Relaxed structures: I4/mmm Sr3Ti2O7(001) on I-42m Cu2HgSiTe4(001)

5 cells of Sr3Ti2O7(001) on 2 of Cu2HgSiTe4(001), with [120] along [110]; the film is strained by −0.6% and −0.6% in the plane and +0.6% along its normal. The learned potential PET-MAD placed the film on the substrate, for up to three pairs of terminations. DFT then relaxed up to 6 Å on each side of the interface, with the rest of the substrate held and the rest of the film rigid, and the same atoms of each slab alone.

The interface (16 Cu, 8 Hg, 70 O, 8 Si, 30 Sr, 32 Te and 20 Ti atoms), relaxed in r2SCAN+rVV10:
184
Lattice="6.1213 6.1213 0 -6.1213 6.1213 0 0 0 56" pbc="T T F"
Cu -3.062 6.167 7.04
Cu 3.059 6.167 7.04
Te -1.153 1.529 7.068
Te 1.196 4.625 7.068
Te -1.153 7.65 7.068
Te 1.196 10.746 7.068
Hg -3.069 9.167 8.566
Hg 3.053 9.167 8.566
Si -0.002 6.12 8.731
Si 6.12 6.12 8.731
Te -1.434 4.707 10.284
Te 4.687 4.707 10.284
Te -4.695 7.532 10.292
Te 1.426 7.532 10.292
Cu 0 3.061 11.637
Cu -3.061 6.121 11.637
Cu 3.061 6.121 11.637
Cu 0 9.182 11.637
Te -1.658 1.659 12.988
Te -4.463 4.463 12.988
Te 1.658 4.463 12.988
Te -1.659 7.78 12.988
Hg 0 0 14.585
Si -3.061 3.061 14.585
Si 3.061 3.061 14.585
Hg 0 6.121 14.585
Te 1.659 1.659 16.183
Te -1.659 4.463 16.183
Te 4.463 4.463 16.183
Te 1.658 7.78 16.183
Cu 0 3.061 17.534
Cu -3.061 6.121 17.534
Cu 3.061 6.121 17.534
Cu 0 9.182 17.534
Te -1.402 1.402 18.884
Te -4.719 4.719 18.884
Te 1.402 4.719 18.884
Te -1.402 7.523 18.884
Si 0 0 20.482
Hg -3.061 3.061 20.482
Hg 3.061 3.061 20.482
Si 0 6.121 20.482
Te 1.402 1.402 22.08
Te -1.402 4.719 22.08
Te 4.719 4.719 22.08
Te 1.402 7.523 22.08
Cu 0 3.061 23.43
Cu -3.061 6.121 23.43
Cu 3.061 6.121 23.43
Cu 0 9.182 23.43
Te 1.657 4.468 24.741
Te -1.654 7.77 24.738
Te -4.493 4.492 24.802
Te 4.5 7.741 24.802
Si -3.055 3.056 26.338
Hg 0.007 6.127 26.33
Si -3.063 9.174 26.321
Hg -0.007 12.228 26.545
Te -1.671 4.479 27.907
Te 1.688 7.76 27.916
Te 4.331 4.412 28.037
Te -4.331 7.797 28.028
Cu 0.498 3.65 29.018
Cu -0.504 8.55 29.022
O 0.667 4.284 30.824
O -0.649 7.886 30.818
O 4.358 5.565 30.99
O -4.334 6.613 30.991
O 3.075 9.147 30.994
Sr -0.654 1.748 31.09
Sr -1.845 5.487 31.075
Sr 1.87 6.686 31.072
Sr -3.053 9.144 31.065
Sr 0.681 10.427 31.088
O 0.011 6.087 32.832
Ti 3.073 9.146 32.843
O 1.226 2.425 32.855
O -1.195 3.642 32.872
Ti 0.622 4.248 32.892
O 2.459 4.853 32.866
Ti 4.304 5.472 32.857
Ti -4.28 6.7 32.859
O -2.436 7.319 32.868
Ti -0.598 7.926 32.892
O 1.218 8.53 32.866
O -1.204 9.747 32.851
O -3.656 4.862 32.952
O 3.678 7.31 32.954
O 0.012 12.207 32.985
O 0.628 4.262 34.825
O -0.603 7.912 34.824
Sr -0.613 1.784 34.864
O 4.277 5.44 34.883
Sr -1.855 5.463 34.859
O -4.254 6.731 34.883
Sr 1.879 6.709 34.859
Sr -3.049 9.147 34.86
O 3.071 9.147 34.886
Sr 0.637 10.388 34.864
O 1.234 2.413 36.815
O -1.213 3.638 36.815
Ti 0.624 4.249 36.843
O -3.663 4.862 36.815
O 2.46 4.862 36.815
Ti 4.297 5.473 36.843
O 0.01 6.086 36.815
Ti -4.273 6.697 36.843
O -2.437 7.31 36.815
O 3.683 7.31 36.815
Ti -0.6 7.922 36.843
O 1.236 8.534 36.815
Ti 3.072 9.146 36.843
O -1.214 9.759 36.815
O 0.012 12.207 36.815
Sr -0.6 1.8 38.629
Sr -1.824 5.473 38.629
Sr 1.849 6.697 38.629
Sr -3.049 9.146 38.629
Sr 0.624 10.37 38.629
O 0.624 4.25 38.81
O 4.296 5.474 38.81
O -4.274 6.698 38.81
O -0.601 7.922 38.81
O 3.072 9.147 38.81
O -0.602 1.802 41.116
O -1.826 5.475 41.116
O 1.847 6.699 41.116
O -3.05 9.148 41.116
O 0.622 10.372 41.116
Sr 0.624 4.249 41.297
Sr 4.297 5.473 41.297
Sr -4.273 6.697 41.297
Sr -0.6 7.922 41.297
Sr 3.073 9.146 41.297
Ti -0.601 1.801 43.084
O 1.236 2.413 43.111
O -1.214 3.638 43.113
O -3.661 4.861 43.111
O 2.459 4.862 43.113
Ti -1.825 5.474 43.084
O 0.012 6.086 43.111
Ti 1.848 6.698 43.084
O -2.438 7.311 43.113
O 3.684 7.31 43.111
O 1.234 8.535 43.113
Ti -3.049 9.146 43.084
O -1.213 9.758 43.111
Ti 0.623 10.371 43.084
O 0.01 12.208 43.113
Sr 0.627 4.251 45.045
Sr 4.299 5.475 45.045
Sr -4.271 6.7 45.045
Sr -0.598 7.924 45.045
Sr 3.075 9.148 45.045
O -0.603 1.802 45.059
O -1.827 5.474 45.059
O 1.846 6.699 45.059
O -3.051 9.147 45.059
O 0.621 10.371 45.059
O 1.235 2.413 47.034
O -1.215 3.637 47.033
O -3.662 4.861 47.034
O 2.458 4.861 47.033
O 0.01 6.086 47.034
O -2.44 7.31 47.033
O 3.683 7.31 47.034
O 1.233 8.534 47.033
O -1.214 9.758 47.034
O 0.009 12.207 47.033
Ti -0.598 1.8 47.073
Ti -1.822 5.473 47.073
Ti 1.851 6.697 47.073
Ti -3.046 9.146 47.073
Ti 0.627 10.37 47.073
Sr 0.63 4.25 48.798
Sr 4.303 5.474 48.798
Sr -4.267 6.699 48.798
Sr -0.594 7.923 48.798
Sr 3.078 9.147 48.798
O -0.605 1.802 48.99
O -1.829 5.474 48.99
O 1.844 6.699 48.99
O -3.053 9.147 48.99
O 0.62 10.371 48.99

The strained slab of I4/mmm Sr3Ti2O7(001) alone (70 O, 30 Sr and 20 Ti atoms), relaxed in r2SCAN+rVV10:
120
Lattice="6.1213 6.1213 0 -6.1213 6.1213 0 0 0 32" pbc="T T F"
O 0.625 4.245 6.974
O 4.298 5.469 6.974
O -4.272 6.694 6.974
O -0.599 7.918 6.974
O 3.074 9.142 6.974
Sr -0.599 1.798 7.169
Sr -1.823 5.471 7.169
Sr 1.85 6.695 7.169
Sr -3.047 9.143 7.169
Sr 0.626 10.368 7.169
O 1.236 2.408 8.93
O -1.212 3.632 8.931
Ti 0.624 4.245 8.893
O -3.661 4.857 8.93
O 2.461 4.857 8.931
Ti 4.297 5.47 8.893
O 0.012 6.081 8.93
Ti -4.273 6.694 8.893
O -2.436 7.305 8.931
O 3.685 7.306 8.93
Ti -0.6 7.918 8.893
O 1.237 8.53 8.931
Ti 3.073 9.143 8.893
O -1.212 9.754 8.93
O 0.013 12.202 8.931
Sr -0.597 1.796 10.914
O 0.624 4.246 10.902
Sr -1.822 5.469 10.914
O 4.297 5.47 10.902
O -4.273 6.694 10.902
Sr 1.851 6.694 10.914
O -0.6 7.918 10.902
Sr -3.046 9.142 10.914
O 3.073 9.143 10.902
Sr 0.627 10.366 10.914
O 1.235 2.409 12.851
O -1.212 3.634 12.851
Ti 0.624 4.245 12.879
O -3.662 4.858 12.851
O 2.461 4.858 12.851
Ti 4.297 5.47 12.879
O 0.011 6.082 12.851
Ti -4.273 6.694 12.879
O -2.436 7.307 12.851
O 3.683 7.306 12.851
Ti -0.6 7.918 12.879
O 1.237 8.531 12.851
Ti 3.073 9.142 12.879
O -1.214 9.755 12.851
O 0.012 12.204 12.851
Sr -0.599 1.797 14.665
Sr -1.824 5.469 14.665
Sr 1.849 6.694 14.665
Sr -3.048 9.142 14.665
Sr 0.625 10.366 14.665
O 0.624 4.246 14.847
O 4.297 5.47 14.847
O -4.273 6.694 14.847
O -0.6 7.919 14.847
O 3.073 9.143 14.847
O -0.601 1.798 17.152
O -1.825 5.471 17.152
O 1.847 6.696 17.152
O -3.05 9.144 17.152
O 0.623 10.368 17.152
Sr 0.625 4.245 17.333
Sr 4.298 5.469 17.333
Sr -4.272 6.694 17.333
Sr -0.6 7.918 17.333
Sr 3.073 9.142 17.333
Ti -0.6 1.797 19.12
O 1.236 2.409 19.147
O -1.213 3.634 19.149
O -3.661 4.858 19.147
O 2.459 4.859 19.149
Ti -1.824 5.47 19.12
O 0.012 6.082 19.147
Ti 1.848 6.694 19.12
O -2.438 7.307 19.149
O 3.685 7.306 19.147
O 1.235 8.531 19.149
Ti -3.049 9.143 19.12
O -1.212 9.755 19.147
Ti 0.624 10.367 19.12
O 0.011 12.204 19.149
O -0.602 1.798 21.095
Sr 0.627 4.247 21.081
O -1.827 5.471 21.095
Sr 4.3 5.472 21.081
Sr -4.27 6.696 21.081
O 1.846 6.695 21.095
Sr -0.597 7.92 21.081
O -3.051 9.143 21.095
Sr 3.076 9.144 21.081
O 0.622 10.368 21.095
Ti -0.597 1.796 23.109
O 1.235 2.409 23.07
O -1.215 3.633 23.069
O -3.662 4.858 23.07
O 2.458 4.858 23.069
Ti -1.821 5.469 23.109
O 0.011 6.082 23.07
Ti 1.851 6.693 23.109
O -2.439 7.306 23.069
O 3.684 7.306 23.07
O 1.234 8.53 23.069
Ti -3.046 9.142 23.109
O -1.213 9.755 23.07
Ti 0.627 10.366 23.109
O 0.01 12.203 23.069
Sr 0.631 4.246 24.834
Sr 4.303 5.471 24.834
Sr -4.266 6.695 24.834
Sr -0.594 7.919 24.834
Sr 3.079 9.143 24.834
O -0.604 1.798 25.026
O -1.828 5.471 25.026
O 1.845 6.695 25.026
O -3.052 9.143 25.026
O 0.62 10.368 25.026
